Relaxed structures: Pm-3m TmAu(100) on P42/mnm TiO2(100)

8 cells of TmAu(100) on 7 of TiO2(100), with [01-2] along [012]; the film is strained by +1.1% and −4.7% in the plane and +2.3% along its normal. The learned potential PET-MAD placed the film on the substrate, for up to three pairs of terminations. DFT then relaxed up to 6 Å on each side of the interface, with the rest of the substrate held and the rest of the film rigid, and the same atoms of each slab alone.

The interface (32 Au, 112 O, 56 Ti and 32 Tm atoms), relaxed in r2SCAN+rVV10:
232
Lattice="-5.9148 4.5875 0 -8.8722 -9.175 0 0 0 46.08" pbc="T T F"
O -8.874 -7.46 6.839
O -11.831 -2.873 6.839
O -8.874 -2.873 6.839
O -5.917 -2.873 6.839
O -2.959 -2.873 6.839
O -5.917 1.715 6.839
O -2.959 1.715 6.839
Ti -10.354 -6.964 7.814
Ti -7.397 -6.964 7.814
Ti -10.354 -2.377 7.814
Ti -7.397 -2.377 7.814
Ti -4.44 -2.377 7.814
Ti -7.397 2.211 7.814
Ti -4.44 2.211 7.814
O -11.827 -5.762 8.596
O -8.87 -5.762 8.596
O -5.912 -5.762 8.596
O -8.87 -1.175 8.596
O -5.912 -1.175 8.596
O -2.955 -1.175 8.596
O -5.912 3.413 8.596
O -13.307 -3.583 9.183
O -10.35 -3.583 9.183
O -7.392 -3.583 9.183
O -4.435 -3.583 9.183
O -7.392 1.005 9.183
O -4.435 1.005 9.183
O -1.478 1.005 9.183
Ti -11.839 -4.62 10.056
Ti -8.882 -4.62 10.056
Ti -5.924 -4.62 10.056
Ti -8.882 -0.033 10.056
Ti -5.924 -0.033 10.056
Ti -2.967 -0.033 10.056
Ti -5.924 4.555 10.056
O -13.309 -5.435 10.951
O -10.352 -5.435 10.951
O -7.394 -5.435 10.951
O -10.352 -0.848 10.951
O -7.394 -0.848 10.951
O -4.437 -0.848 10.951
O -1.479 -0.848 10.951
O -8.872 -7.725 11.465
O -11.829 -3.138 11.465
O -8.872 -3.138 11.465
O -5.914 -3.138 11.465
O -8.872 1.45 11.465
O -5.914 1.45 11.465
O -2.957 1.45 11.465
Ti -10.351 -6.881 12.37
Ti -7.394 -6.881 12.37
Ti -10.351 -2.294 12.37
Ti -7.394 -2.294 12.37
Ti -4.436 -2.294 12.37
Ti -7.394 2.294 12.37
Ti -4.436 2.294 12.37
O -11.83 -5.983 13.268
O -8.872 -5.983 13.268
O -5.915 -5.983 13.268
O -8.872 -1.396 13.268
O -5.915 -1.396 13.268
O -2.957 -1.396 13.268
O -5.915 3.192 13.268
O -13.308 -3.689 13.765
O -10.351 -3.689 13.765
O -7.394 -3.689 13.765
O -4.436 -3.689 13.765
O -7.394 0.898 13.765
O -4.436 0.898 13.765
O -1.479 0.898 13.765
Ti -11.83 -4.588 14.663
Ti -8.872 -4.588 14.663
Ti -5.915 -4.588 14.663
Ti -8.872 0 14.663
Ti -5.915 0 14.663
Ti -2.957 0 14.663
Ti 0 0 14.663
O -13.308 -5.485 15.561
O -10.351 -5.485 15.561
O -7.394 -5.485 15.561
O -10.351 -0.898 15.561
O -7.394 -0.898 15.561
O -4.436 -0.898 15.561
O -1.479 -0.898 15.561
O -8.872 -7.779 16.059
O -11.83 -3.192 16.059
O -8.872 -3.192 16.059
O -5.915 -3.192 16.059
O -8.872 1.396 16.059
O -5.915 1.396 16.059
O -2.957 1.396 16.059
Ti -10.351 -6.881 16.957
Ti -7.394 -6.881 16.957
Ti -10.351 -2.294 16.957
Ti -7.394 -2.294 16.957
Ti -4.436 -2.294 16.957
Ti -7.394 2.294 16.957
Ti -4.436 2.294 16.957
O -11.83 -5.983 17.855
O -8.872 -5.983 17.855
O -5.915 -5.983 17.855
O -8.872 -1.396 17.855
O -5.915 -1.396 17.855
O -2.957 -1.396 17.855
O -5.915 3.192 17.855
O -13.308 -3.689 18.353
O -10.351 -3.689 18.353
O -7.394 -3.689 18.353
O -4.436 -3.689 18.353
O -7.394 0.898 18.353
O -4.436 0.898 18.353
O -1.479 0.898 18.353
Ti -11.83 -4.588 19.251
Ti -8.872 -4.588 19.251
Ti -5.915 -4.588 19.251
Ti -8.872 0 19.251
Ti -5.915 0 19.251
Ti -2.957 0 19.251
Ti 0 0 19.251
O -13.306 -5.491 20.144
O -1.488 -0.91 20.147
O -10.347 -5.498 20.165
O -7.397 -5.513 20.199
O -10.354 -0.947 20.181
O -7.384 -0.935 20.179
O -4.434 -0.916 20.189
O -5.881 -3.256 20.724
O -8.886 1.347 20.696
O -5.879 1.388 20.66
O -2.953 1.367 20.695
O -8.878 -7.852 20.766
O -11.862 -3.287 20.805
O -8.879 -3.271 20.764
Ti -7.352 2.296 21.44
Ti -10.363 -6.838 21.549
Ti -10.393 -2.313 21.496
Ti -7.363 -2.316 21.484
Ti -4.416 -2.261 21.509
Ti -4.383 2.34 21.506
Ti -7.479 -6.833 21.582
O -8.932 -5.87 22.525
O -5.907 -5.913 22.496
O -11.848 -5.839 22.483
O -8.823 -1.355 22.452
O -5.909 -1.353 22.525
O -2.933 -1.371 22.49
O -5.907 3.304 22.453
O -7.327 1.018 22.905
O -7.287 -3.533 23.139
O -4.405 -3.52 23.143
O -4.444 1.12 23.052
O -1.592 1.124 23.157
O -10.325 -3.347 23.286
O -13.462 -3.324 23.42
Ti -8.803 0.033 23.554
Ti -8.798 -4.481 23.749
Ti -11.919 -4.45 23.729
Ti -3.022 -0.081 23.745
Ti -5.833 0.027 23.685
Ti -5.834 -4.673 23.778
Ti -0.228 -0.049 23.761
O -10.178 -0.76 24.91
O -7.386 -5.306 25.012
O -10.417 -4.978 25.019
O -1.508 -0.902 24.978
O -13.303 -5.131 25.068
O -4.551 -0.54 25.094
O -7.509 -0.114 25.054
Tm -7.563 -7.344 25.821
Tm -10.267 -2.823 25.8
Tm -11.21 -6.3 26.424
Tm -5.778 3.155 26.467
Tm -2.957 -0.707 26.628
Tm -6.187 -0.547 26.637
Tm -9.401 0.322 26.601
Tm -7.207 -4.004 26.721
Au -9.577 -8.226 27.855
Au -8.42 -1.809 28.229
Au -11.517 -1.236 28.214
Au -4.359 1.259 28.242
Au -5.025 -2.525 28.286
Au -9.196 -5.226 28.354
Au -12.455 -4.552 28.354
Au -7.562 1.727 28.354
Tm -7.786 -7.128 29.983
Tm -11.161 -6.676 30.002
Tm -10.399 -3.22 30.003
Tm -3.031 -0.891 30.047
Tm -5.613 3.246 30.013
Tm -7.068 -3.772 30.093
Tm -6.308 -0.31 30.063
Tm -9.643 0.209 30.099
Au -5.779 -5.764 31.828
Au -9.107 -5.191 31.828
Au -12.434 -4.617 31.828
Au -5.04 -2.323 31.828
Au -8.367 -1.75 31.828
Au -0.974 0.544 31.828
Au -4.301 1.117 31.828
Au -7.628 1.691 31.828
Tm -7.813 -7.198 33.623
Tm -11.14 -6.624 33.623
Tm -7.073 -3.757 33.623
Tm -10.4 -3.184 33.623
Tm -3.007 -0.89 33.623
Tm -6.334 -0.316 33.623
Tm -9.661 0.257 33.623
Tm -5.595 3.124 33.623
Au -5.779 -5.759 35.469
Au -9.106 -5.186 35.469
Au -12.433 -4.612 35.469
Au -5.039 -2.318 35.469
Au -8.366 -1.745 35.469
Au -0.973 0.549 35.469
Au -4.3 1.122 35.469
Au -7.627 1.696 35.469
Tm -7.818 -7.198 37.337
Tm -11.145 -6.624 37.337
Tm -7.078 -3.757 37.337
Tm -10.406 -3.184 37.337
Tm -3.012 -0.89 37.337
Tm -6.339 -0.317 37.337
Tm -9.666 0.257 37.337
Tm -5.6 3.124 37.337
Au -5.786 -5.762 39.018
Au -9.114 -5.189 39.018
Au -12.441 -4.615 39.018
Au -5.047 -2.322 39.018
Au -8.374 -1.748 39.018
Au -0.981 0.545 39.018
Au -4.308 1.119 39.018
Au -7.635 1.692 39.018

The strained slab of Pm-3m TmAu(100) alone (32 Au and 32 Tm atoms), relaxed in r2SCAN+rVV10:
64
Lattice="-5.9148 4.5875 0 -8.8722 -9.175 0 0 0 25.92" pbc="T T F"
Tm -7.843 -7.126 6.84
Tm -10.396 -3.113 6.799
Tm -3.001 -0.817 6.8
Tm -6.366 -0.246 6.841
Tm -11.145 -6.552 6.891
Tm -7.041 -3.686 6.856
Tm -9.665 0.328 6.887
Tm -5.562 3.194 6.854
Au -5.799 -5.744 8.414
Au -9.092 -5.082 8.411
Au -12.408 -4.493 8.427
Au -5.012 -2.2 8.424
Au -8.389 -1.718 8.429
Au -0.991 0.577 8.428
Au -4.322 1.137 8.414
Au -7.613 1.799 8.411
Tm -7.82 -7.126 10.36
Tm -11.141 -6.554 10.358
Tm -7.067 -3.688 10.359
Tm -10.4 -3.114 10.364
Tm -3.006 -0.82 10.364
Tm -6.341 -0.246 10.36
Tm -9.663 0.328 10.357
Tm -5.589 3.193 10.359
Au -5.781 -5.695 12.148
Au -9.108 -5.122 12.148
Au -12.435 -4.548 12.148
Au -5.042 -2.254 12.148
Au -8.369 -1.681 12.148
Au -0.975 0.613 12.148
Au -4.303 1.186 12.148
Au -7.63 1.76 12.148
Tm -7.815 -7.129 13.943
Tm -11.142 -6.555 13.943
Tm -7.075 -3.688 13.943
Tm -10.402 -3.115 13.943
Tm -3.009 -0.821 13.943
Tm -6.336 -0.247 13.943
Tm -9.663 0.326 13.943
Tm -5.596 3.193 13.943
Au -5.78 -5.69 15.789
Au -9.107 -5.117 15.789
Au -12.434 -4.543 15.789
Au -5.041 -2.249 15.789
Au -8.368 -1.676 15.789
Au -0.975 0.618 15.789
Au -4.302 1.191 15.789
Au -7.629 1.765 15.789
Tm -7.82 -7.129 17.657
Tm -11.147 -6.555 17.657
Tm -7.08 -3.688 17.657
Tm -10.407 -3.115 17.657
Tm -3.014 -0.821 17.657
Tm -6.341 -0.247 17.657
Tm -9.668 0.326 17.657
Tm -5.602 3.193 17.657
Au -5.788 -5.693 19.338
Au -9.115 -5.12 19.338
Au -12.442 -4.546 19.338
Au -5.049 -2.253 19.338
Au -8.376 -1.679 19.338
Au -0.982 0.615 19.338
Au -4.309 1.188 19.338
Au -7.637 1.761 19.338
